Relaxed structures from a DFT study of CCCCO adsorbed on Mo(110)

They can include metastable forms and reference structures, such as a clean host or a free molecule. Learned potentials proposed many of the starting structures, and made any amorphous part.

A slab (C4Mo64O), relaxed in rev-vdW-DF2 with the first 32 atoms held:
69
Lattice="10.9074 0 0 -3.6358 10.2836 0 0 0 22.5" pbc="T T F"
Mo 0 0 6
Mo 2.727 0 6
Mo 5.454 0 6
Mo 8.181 0 6
Mo -0.909 2.571 6
Mo 1.818 2.571 6
Mo 4.545 2.571 6
Mo 7.272 2.571 6
Mo -1.818 5.142 6
Mo 0.909 5.142 6
Mo 3.636 5.142 6
Mo 6.363 5.142 6
Mo -2.727 7.713 6
Mo 0 7.713 6
Mo 2.727 7.713 6
Mo 5.454 7.713 6
Mo 0.909 1.285 8.226
Mo 3.636 1.285 8.226
Mo 6.363 1.285 8.226
Mo 9.089 1.285 8.226
Mo 0 3.856 8.226
Mo 2.727 3.856 8.226
Mo 5.454 3.856 8.226
Mo 8.181 3.856 8.226
Mo -0.909 6.427 8.226
Mo 1.818 6.427 8.226
Mo 4.545 6.427 8.226
Mo 7.272 6.427 8.226
Mo -1.818 8.998 8.226
Mo 0.909 8.998 8.226
Mo 3.636 8.998 8.226
Mo 6.363 8.998 8.226
Mo 4.538 2.547 10.435
Mo -1.803 5.165 10.44
Mo 1.802 10.265 10.438
Mo 8.17 0.007 10.468
Mo 10.896 0.008 10.468
Mo -0.907 2.569 10.465
Mo 1.816 2.571 10.454
Mo 7.275 2.569 10.482
Mo 0.91 5.143 10.453
Mo 3.639 5.139 10.473
Mo 6.371 5.142 10.487
Mo -2.709 7.726 10.452
Mo 0.003 7.717 10.464
Mo 2.729 7.715 10.46
Mo 5.465 7.711 10.481
Mo -0.917 10.281 10.463
Mo 0.926 1.295 12.609
Mo 3.636 1.288 12.571
Mo 6.37 1.273 12.641
Mo 0.006 3.864 12.6
Mo 2.716 3.866 12.592
Mo 8.293 3.875 12.627
Mo -0.885 6.424 12.587
Mo 1.814 6.431 12.612
Mo -1.833 8.974 12.584
Mo 0.925 9.018 12.588
Mo 3.636 9.019 12.62
Mo 6.35 8.998 12.601
Mo 5.35 3.848 12.664
Mo 7.277 6.427 12.669
Mo 4.47 6.498 12.713
Mo 9.2 1.226 12.772
C 5.797 5.561 13.973
C 7.693 2.091 14.178
C 6.833 3.2 14.227
C 6.779 4.608 14.21
O 8.736 1.663 14.83

A slab (C4Mo64O), relaxed in rev-vdW-DF2 with the first 32 atoms held:
69
Lattice="10.9074 0 0 -3.6358 10.2836 0 0 0 22.5" pbc="T T F"
Mo 0 0 6
Mo 2.727 0 6
Mo 5.454 0 6
Mo 8.181 0 6
Mo -0.909 2.571 6
Mo 1.818 2.571 6
Mo 4.545 2.571 6
Mo 7.272 2.571 6
Mo -1.818 5.142 6
Mo 0.909 5.142 6
Mo 3.636 5.142 6
Mo 6.363 5.142 6
Mo -2.727 7.713 6
Mo 0 7.713 6
Mo 2.727 7.713 6
Mo 5.454 7.713 6
Mo 0.909 1.285 8.226
Mo 3.636 1.285 8.226
Mo 6.363 1.285 8.226
Mo 9.089 1.285 8.226
Mo 0 3.856 8.226
Mo 2.727 3.856 8.226
Mo 5.454 3.856 8.226
Mo 8.181 3.856 8.226
Mo -0.909 6.427 8.226
Mo 1.818 6.427 8.226
Mo 4.545 6.427 8.226
Mo 7.272 6.427 8.226
Mo -1.818 8.998 8.226
Mo 0.909 8.998 8.226
Mo 3.636 8.998 8.226
Mo 6.363 8.998 8.226
Mo 0.003 -0.001 10.445
Mo -2.708 7.723 10.431
Mo 0.007 7.731 10.443
Mo 2.731 0.007 10.46
Mo 8.181 0 10.455
Mo -0.905 2.582 10.483
Mo 1.816 2.575 10.457
Mo 4.544 2.553 10.453
Mo 7.259 2.559 10.453
Mo 3.641 5.133 10.476
Mo 6.368 5.128 10.496
Mo 9.085 5.141 10.504
Mo 0.912 5.154 10.452
Mo 2.724 7.718 10.455
Mo 5.45 7.715 10.465
Mo 1.819 10.281 10.464
Mo 0.933 1.236 12.606
Mo 9.084 1.234 12.565
Mo 3.652 1.305 12.581
Mo 6.366 1.267 12.599
Mo 2.683 3.862 12.6
Mo 1.794 6.413 12.613
Mo -1.812 8.989 12.57
Mo 0.894 8.98 12.59
Mo 3.621 8.999 12.607
Mo 6.357 9.006 12.606
Mo 0.096 3.746 12.715
Mo 5.482 3.847 12.663
Mo 8.214 3.755 12.73
Mo -0.885 6.39 12.666
Mo 4.428 6.478 12.708
Mo 7.22 6.576 12.665
C 5.739 5.552 13.969
C -1.335 4.906 14.152
C 6.968 4.97 14.219
C 8.293 5.498 14.218
O -1.073 3.652 14.545

A slab (C4Mo64O), relaxed in rev-vdW-DF2 with the first 32 atoms held:
69
Lattice="10.9074 0 0 -3.6358 10.2836 0 0 0 22.5" pbc="T T F"
Mo 0 0 6
Mo 2.727 0 6
Mo 5.454 0 6
Mo 8.181 0 6
Mo -0.909 2.571 6
Mo 1.818 2.571 6
Mo 4.545 2.571 6
Mo 7.272 2.571 6
Mo -1.818 5.142 6
Mo 0.909 5.142 6
Mo 3.636 5.142 6
Mo 6.363 5.142 6
Mo -2.727 7.713 6
Mo 0 7.713 6
Mo 2.727 7.713 6
Mo 5.454 7.713 6
Mo 0.909 1.285 8.226
Mo 3.636 1.285 8.226
Mo 6.363 1.285 8.226
Mo 9.089 1.285 8.226
Mo 0 3.856 8.226
Mo 2.727 3.856 8.226
Mo 5.454 3.856 8.226
Mo 8.181 3.856 8.226
Mo -0.909 6.427 8.226
Mo 1.818 6.427 8.226
Mo 4.545 6.427 8.226
Mo 7.272 6.427 8.226
Mo -1.818 8.998 8.226
Mo 0.909 8.998 8.226
Mo 3.636 8.998 8.226
Mo 6.363 8.998 8.226
Mo 0.002 0.042 10.44
Mo -0.913 2.596 10.432
Mo 0.899 5.143 10.447
Mo -2.703 7.729 10.426
Mo 0.006 7.713 10.44
Mo 2.715 7.707 10.45
Mo 2.736 0.005 10.457
Mo 5.46 -0.001 10.462
Mo 1.821 2.571 10.468
Mo 4.562 2.559 10.47
Mo 7.279 2.57 10.479
Mo 3.623 5.127 10.459
Mo 6.345 5.146 10.505
Mo 9.08 5.144 10.459
Mo 5.462 7.708 10.494
Mo 4.555 10.272 10.491
Mo 2.691 3.833 12.546
Mo 0.894 1.265 12.573
Mo 3.641 1.281 12.609
Mo 6.29 1.357 12.636
Mo -0.037 3.821 12.595
Mo 8.206 3.8 12.635
Mo -0.888 6.419 12.606
Mo 1.745 6.427 12.603
Mo -1.799 8.976 12.576
Mo 0.92 9.002 12.602
Mo 6.482 8.96 12.629
Mo 9.053 1.245 12.718
Mo 5.519 3.836 12.709
Mo 4.369 6.377 12.664
Mo 7.385 6.356 12.683
Mo 3.547 9.016 12.668
C 5.102 9.98 14.027
C 5.952 6.103 14.183
C 5.815 7.484 14.205
C 5.082 8.662 14.35
O 5.012 5.162 14.43

A slab (C4Mo64O), relaxed in rev-vdW-DF2 with the first 32 atoms held:
69
Lattice="10.9074 0 0 -3.6358 10.2836 0 0 0 22.5" pbc="T T F"
Mo 0 0 6
Mo 2.727 0 6
Mo 5.454 0 6
Mo 8.181 0 6
Mo -0.909 2.571 6
Mo 1.818 2.571 6
Mo 4.545 2.571 6
Mo 7.272 2.571 6
Mo -1.818 5.142 6
Mo 0.909 5.142 6
Mo 3.636 5.142 6
Mo 6.363 5.142 6
Mo -2.727 7.713 6
Mo 0 7.713 6
Mo 2.727 7.713 6
Mo 5.454 7.713 6
Mo 0.909 1.285 8.226
Mo 3.636 1.285 8.226
Mo 6.363 1.285 8.226
Mo 9.089 1.285 8.226
Mo 0 3.856 8.226
Mo 2.727 3.856 8.226
Mo 5.454 3.856 8.226
Mo 8.181 3.856 8.226
Mo -0.909 6.427 8.226
Mo 1.818 6.427 8.226
Mo 4.545 6.427 8.226
Mo 7.272 6.427 8.226
Mo -1.818 8.998 8.226
Mo 0.909 8.998 8.226
Mo 3.636 8.998 8.226
Mo 6.363 8.998 8.226
Mo 4.544 2.547 10.445
Mo 0.879 5.132 10.428
Mo 3.595 5.109 10.418
Mo -2.71 7.744 10.436
Mo 2.734 0.003 10.457
Mo 5.453 0.001 10.455
Mo 8.183 0.005 10.459
Mo 10.9 0.016 10.474
Mo 1.799 2.556 10.465
Mo 7.263 2.588 10.48
Mo 9.98 2.576 10.468
Mo 6.373 5.14 10.468
Mo 9.078 5.153 10.473
Mo 0.018 7.701 10.475
Mo 2.741 7.697 10.481
Mo 5.479 7.713 10.49
Mo 2.694 3.853 12.548
Mo 0.866 1.256 12.592
Mo 3.643 1.272 12.601
Mo 6.362 1.281 12.623
Mo 9.051 1.302 12.606
Mo -0.025 3.898 12.597
Mo 4.578 6.223 12.574
Mo -0.8 6.471 12.607
Mo -1.825 9.014 12.583
Mo 0.857 9.073 12.616
Mo 5.409 3.771 12.659
Mo 8.193 3.858 12.679
Mo 1.879 6.492 12.744
Mo 7.453 6.561 12.685
Mo 6.308 8.943 12.729
Mo 3.597 9.082 12.661
C 3.321 7.327 13.964
C 6 5.603 14.123
C 4.65 7.79 14.11
O 7.293 5.095 14.236
C 5.892 7.066 14.194

A slab (C4Mo64O), relaxed in rev-vdW-DF2 with the first 32 atoms held:
69
Lattice="10.9074 0 0 -3.6358 10.2836 0 0 0 22.5" pbc="T T F"
Mo 0 0 6
Mo 2.727 0 6
Mo 5.454 0 6
Mo 8.181 0 6
Mo -0.909 2.571 6
Mo 1.818 2.571 6
Mo 4.545 2.571 6
Mo 7.272 2.571 6
Mo -1.818 5.142 6
Mo 0.909 5.142 6
Mo 3.636 5.142 6
Mo 6.363 5.142 6
Mo -2.727 7.713 6
Mo 0 7.713 6
Mo 2.727 7.713 6
Mo 5.454 7.713 6
Mo 0.909 1.285 8.226
Mo 3.636 1.285 8.226
Mo 6.363 1.285 8.226
Mo 9.089 1.285 8.226
Mo 0 3.856 8.226
Mo 2.727 3.856 8.226
Mo 5.454 3.856 8.226
Mo 8.181 3.856 8.226
Mo -0.909 6.427 8.226
Mo 1.818 6.427 8.226
Mo 4.545 6.427 8.226
Mo 7.272 6.427 8.226
Mo -1.818 8.998 8.226
Mo 0.909 8.998 8.226
Mo 3.636 8.998 8.226
Mo 6.363 8.998 8.226
Mo 7.248 2.533 10.425
Mo 4.525 2.564 10.438
Mo 0.92 5.161 10.446
Mo 4.546 10.271 10.431
Mo 2.725 0.001 10.462
Mo 10.888 0.019 10.479
Mo -0.899 2.567 10.475
Mo 1.824 2.577 10.469
Mo 3.65 5.132 10.474
Mo 6.363 5.137 10.477
Mo -1.802 5.163 10.46
Mo -2.723 7.729 10.456
Mo 0.001 7.72 10.48
Mo 2.731 7.713 10.469
Mo 5.449 7.721 10.459
Mo 1.81 10.268 10.473
Mo 6.395 1.285 12.546
Mo 8.204 3.816 12.502
Mo 1 1.259 12.602
Mo 3.657 1.323 12.602
Mo 2.777 3.872 12.63
Mo 1.816 6.41 12.595
Mo 4.496 6.498 12.63
Mo -1.818 8.988 12.606
Mo 0.858 8.952 12.6
Mo 3.654 8.991 12.606
Mo 6.344 9.043 12.613
Mo 0.149 3.841 12.693
Mo 5.5 3.948 12.74
Mo -0.996 6.332 12.738
Mo 7.227 6.55 12.655
Mo 9.116 1.299 12.799
C 6.916 4.791 13.99
C -1.428 4.509 14.139
C 8.231 5.262 14.148
C 9.704 3.087 14.151
O 9.293 2.013 14.784
